Relaxed crystal structures

CuAlSi2N4 (I-4), relaxed in r2SCAN:
{"group": "I-4", "cell": {"a": 4.342, "c": 8.318}, "sites": [["Si", "2a", 0, 0, 0], ["Si", "2c", 0, 0.5, 0.25], ["Cu", "2b", 0, 0, 0.5], ["Al", "2d", 0, 0.5, 0.75], ["N", "8g", 0.2052, 0.2343, 0.1319]]}

CuBe4N3 (R-3m), relaxed in r2SCAN:
{"group": "R-3m", "cell": {"a": 2.86, "c": 26.041}, "sites": [["Cu", "3b", 0, 0, 0.5], ["N", "3a", 0, 0, 0], ["N", "6c", 0, 0, 0.4267], ["Be", "6c", 0, 0, 0.3625], ["Be", "6c", 0, 0, 0.0936]]}

LiCuP2N4 (I-4), relaxed in r2SCAN:
{"group": "I-4", "cell": {"a": 4.463, "c": 7.551}, "sites": [["P", "2a", 0, 0, 0], ["P", "2c", 0, 0.5, 0.25], ["Cu", "2b", 0, 0, 0.5], ["Li", "2d", 0, 0.5, 0.75], ["N", "8g", 0.1686, 0.2492, 0.1252]]}

CuAl2PN4 (I-42m), relaxed in r2SCAN:
{"group": "I-42m", "cell": {"a": 4.427, "c": 8.128}, "sites": [["P", "2a", 0, 0, 0], ["Cu", "2b", 0, 0, 0.5], ["Al", "4d", 0, 0.5, 0.25], ["N", "8i", 0.2098, 0.2098, 0.123]]}

LiAl2PN4 (I-42m), relaxed in r2SCAN:
{"group": "I-42m", "cell": {"a": 4.466, "c": 7.877}, "sites": [["P", "2a", 0, 0, 0], ["Li", "2b", 0, 0, 0.5], ["Al", "4d", 0, 0.5, 0.25], ["N", "8i", 0.2121, 0.2121, 0.1223]]}

CuAlBPN4 (I-4), relaxed in r2SCAN:
{"group": "I-4", "cell": {"a": 4.248, "c": 7.603}, "sites": [["P", "2a", 0, 0, 0], ["B", "2c", 0, 0.5, 0.25], ["Al", "2b", 0, 0, 0.5], ["Cu", "2d", 0, 0.5, 0.75], ["N", "8g", 0.182, 0.2686, 0.1232]]}

CuBeAlWN4 (I-4), relaxed in r2SCAN:
{"group": "I-4", "cell": {"a": 4.462, "c": 8.342}, "sites": [["W", "2a", 0, 0, 0], ["Be", "2c", 0, 0.5, 0.25], ["Al", "2b", 0, 0, 0.5], ["Cu", "2d", 0, 0.5, 0.75], ["N", "8g", 0.2201, 0.2769, 0.1227]]}

CuAlMo2N4 (R-3m), relaxed in r2SCAN:
{"group": "R-3m", "cell": {"a": 2.867, "c": 33.742}, "sites": [["Al", "3a", 0, 0, 0], ["Cu", "3b", 0, 0, 0.5], ["Mo", "6c", 0, 0, 0.2579], ["N", "6c", 0, 0, 0.3669], ["N", "6c", 0, 0, 0.445]]}

CuBe2WN3 (R3m), relaxed in r2SCAN:
{"group": "R3m", "cell": {"a": 2.869, "c": 26.479}, "sites": [["Cu", "3a", 0, 0, 0], ["W", "3a", 0, 0, 0.4494], ["Be", "3a", 0, 0, 0.8652], ["Be", "3a", 0, 0, 0.2638], ["N", "3a", 0, 0, 0.0699], ["N", "3a", 0, 0, 0.1696], ["N", "3a", 0, 0, 0.9271]]}

CuBe2P2N5 (C2), relaxed in r2SCAN:
{"group": "C2", "cell": {"a": 9.383, "b": 4.124, "c": 6.555, "beta": 137.76}, "sites": [["Cu", "2a", 0, 0, 0], ["P", "4c", 0.4053, 0.0116, 0.206], ["Be", "4c", 0.7938, -0.0158, 0.4049], ["N", "4c", 0.222, 0.2785, 0.0975], ["N", "4c", 0.6041, 0.1985, 0.3263], ["N", "2b", 0, 0.277, 0.5]]}

CuAl2PN4 (I-42m), relaxed in r2SCANh:
{"group": "I-42m", "cell": {"a": 4.426, "c": 8.092}, "sites": [["P", "2a", 0, 0, 0], ["Cu", "2b", 0, 0, 0.5], ["Al", "4d", 0, 0.5, 0.25], ["N", "8i", 0.2092, 0.2092, 0.1232]]}

CuAl2PN4 (Pmn21), relaxed in r2SCAN:
{"group": "Pmn2_1", "cell": {"a": 6.256, "b": 5.135, "c": 4.997}, "sites": [["Al", "4b", 0.2498, 0.3222, 0], ["Cu", "2a", 0, 0.833, 0.0113], ["P", "2a", 0, 0.1833, 0.5001], ["N", "4b", 0.2115, 0.3323, 0.3761], ["N", "2a", 0, 0.2124, 0.8288], ["N", "2a", 0, 0.8716, 0.4196]]}

CuAl2PN4 (Pc), relaxed in r2SCAN:
{"group": "Pn", "cell": {"a": 6.006, "b": 5.33, "c": 4.999, "beta": 89.71}, "sites": [["Al", "2a", 0.25, 0.3317, 0], ["Cu", "2a", 0.7521, 0.3446, 0.0177], ["Al", "2a", -0.0015, 0.8469, 0.0022], ["P", "2a", -0.0003, 0.1639, 0.504], ["N", "2a", 0.2274, 0.293, 0.3752], ["N", "2a", 0.7712, 0.3254, 0.4225], ["N", "2a", 0.9826, 0.8768, 0.3803], ["N", "2a", 0.0168, 0.1604, 0.8329]]}
